Relaxed point defects in AuAlTe2 (I-42d)

Each is one defect in a periodic cell, named by the atoms that it adds and removes. Nearby atoms may have rearranged, and its site needn't be the most stable one. Unless it was free, the lattice is the bulk crystal's, which may come from another functional.

One interstitial H atom (Al12Au12HTe24, charge +1), relaxed in r2SCAN:
49
Lattice="3.1316 -9.3949 -6.1203 3.1316 9.3949 -6.1203 9.3949 -3.1316 6.1203" pbc="T T T"
Au 6.316 -3.137 -9.155
Al 9.486 -0.077 -9.113
Au 5.926 3.451 -8.798
Te 4.713 -4.776 -7.675
Te 7.88 -1.522 -7.624
Te 4.687 1.392 -7.637
Al 6.371 -6.192 -6.22
Au 9.476 -3.155 -6.051
Au 3.237 -3.118 -6.086
Al 6.324 -0.025 -6.115
Au 3.222 3.145 -6.119
Au 9.504 3.078 -6.045
Te 4.948 -7.975 -4.747
Te 7.786 -4.709 -4.58
Te 14.036 -4.742 -4.59
Te 4.799 -1.525 -4.568
Te 11.074 -1.538 -4.581
Te 7.784 1.559 -4.6
Te 4.815 4.711 -4.594
H 4.034 -6.861 -3.658
Au 9.467 -6.264 -3.056
Al 12.523 -3.172 -3.116
Al 6.283 -3.123 -3.101
Al 6.305 3.134 -3.087
Au 3.109 0.041 -3.022
Au 9.414 0.021 -3.025
Au 9.386 6.274 -3.038
Te 10.998 -10.872 -1.563
Te 7.851 -1.658 -1.559
Te 7.882 -7.904 -1.546
Te 4.788 -4.604 -1.475
Te 11.012 -4.634 -1.53
Te 1.573 -1.643 -1.541
Te 4.764 1.635 -1.547
Te 11.02 1.639 -1.546
Te 7.854 4.612 -1.539
Al 9.425 -9.418 -0.027
Al 3.145 -3.119 -0.014
Al 9.434 -3.131 -0.043
Au 6.345 -0.016 0.019
Al 9.434 3.114 -0.046
Au 12.465 6.235 -0.004
Te 10.874 -7.773 1.472
Te 7.933 -4.646 1.523
Te 4.652 -1.563 1.503
Te 10.922 -1.56 1.482
Te 7.951 1.574 1.51
Al 9.39 -6.233 3.032
Al 9.436 -0.01 3.011

One interstitial H atom (Al12Au12HTe24, charge -1), loosely relaxed in r2SCAN:
49
Lattice="3.1316 -9.3949 -6.1203 3.1316 9.3949 -6.1203 9.3949 -3.1316 6.1203" pbc="T T T"
Au 6.341 -3.018 -9.054
Te 4.829 1.422 -7.755
Te 4.703 -4.692 -7.654
Te 8.001 -1.498 -7.572
Al 6.249 -6.245 -6.185
Au 9.677 -3.316 -6.165
Al 6.327 -0.032 -6.155
Au 3.357 3.029 -6.165
Au 3.121 -3.097 -6.057
Al 6.232 6.268 -6.144
Au 9.387 3.2 -5.956
Te 4.798 -7.833 -4.651
Te 7.697 -4.607 -4.685
Te 14.095 -4.688 -4.597
Te 11.115 -1.572 -4.634
Te 4.75 -1.487 -4.596
Te 7.745 1.55 -4.569
Te 4.791 4.715 -4.564
Al 6.281 -9.374 -3.09
Au 3.211 -6.191 -3.128
Al 12.568 -3.158 -3.107
Al 6.217 -3.101 -3.106
Au 9.442 -0.029 -3.075
Au 3.036 0.041 -3.021
Al 6.343 3.202 -3.034
Au 9.125 -6.114 -2.95
Au 9.396 6.36 -2.775
Te 11.126 -10.659 -1.72
Te 10.961 -4.612 -1.577
Te 7.809 -1.64 -1.577
Te 11.092 1.549 -1.576
Te 4.687 1.694 -1.594
Te 7.763 -7.904 -1.469
Te 4.718 -4.598 -1.525
Te 1.517 -1.635 -1.531
Te 8.074 4.409 -1.466
Au 12.395 -12.39 -0.091
Al 9.468 -9.437 -0.117
Al 9.397 -3.129 -0.065
Au 6.12 -0.104 -0.064
Al 9.668 2.68 0.375
Te 10.914 -1.552 1.404
Te 10.87 -7.833 1.491
Te 7.545 1.638 1.511
H 10.473 1.565 1.468
Te 7.924 -4.6 1.563
Te 4.599 -1.635 1.563
Al 9.639 0.475 2.552
Al 9.389 -6.256 3.008

One interstitial H atom (Al12Au12HTe24, atomic moments summing to 0.5 μB), loosely relaxed in r2SCAN:
49
Lattice="3.1316 -9.3949 -6.1203 3.1316 9.3949 -6.1203 9.3949 -3.1316 6.1203" pbc="T T T"
Au 6.316 -3.148 -9.105
Au 6.001 3.346 -8.986
Te 4.729 -4.799 -7.634
Te 7.893 -1.471 -7.649
Te 4.654 1.45 -7.575
Al 6.386 -6.27 -6.194
Au 3.219 -3.118 -6.093
Au 9.422 -3.118 -6.052
Al 6.31 -0.001 -6.134
Au 3.178 3.215 -6.035
Te 5.083 -8.141 -4.916
Te 7.779 -4.718 -4.577
Te 4.828 -1.545 -4.582
Te 11.083 -1.55 -4.576
Te 7.814 1.56 -4.621
Te 4.85 4.752 -4.578
Te 14.023 -4.745 -4.537
H 3.914 -6.935 -3.771
Al 6.379 -9.437 -3.064
Au 9.45 -6.27 -3.052
Al 6.282 -3.14 -3.069
Al 6.351 3.145 -3.111
Al 12.542 -3.136 -3.049
Au 3.159 0.021 -3.046
Au 9.44 0.021 -3.027
Au 9.412 6.255 -2.986
Te 1.583 -1.648 -1.573
Te 7.861 -1.648 -1.557
Te 4.81 1.653 -1.592
Te 10.989 -10.852 -1.515
Te 7.857 -7.893 -1.535
Te 4.735 -4.59 -1.502
Te 10.997 -4.626 -1.519
Te 11.007 1.666 -1.527
Te 7.845 4.618 -1.498
Al 9.407 -9.381 -0.004
Au 6.336 -6.242 0.038
Al 3.176 -3.085 -0.023
Al 9.426 -3.12 -0.022
Au 6.312 -0.016 0.015
Al 9.422 3.124 -0.007
Au 12.397 6.148 -0.039
Te 10.838 -7.741 1.485
Te 7.919 -4.632 1.535
Te 4.712 -1.604 1.539
Te 10.907 -1.558 1.522
Te 7.945 1.561 1.526
Al 9.383 -6.224 3.028
Al 9.428 -0.006 3.054
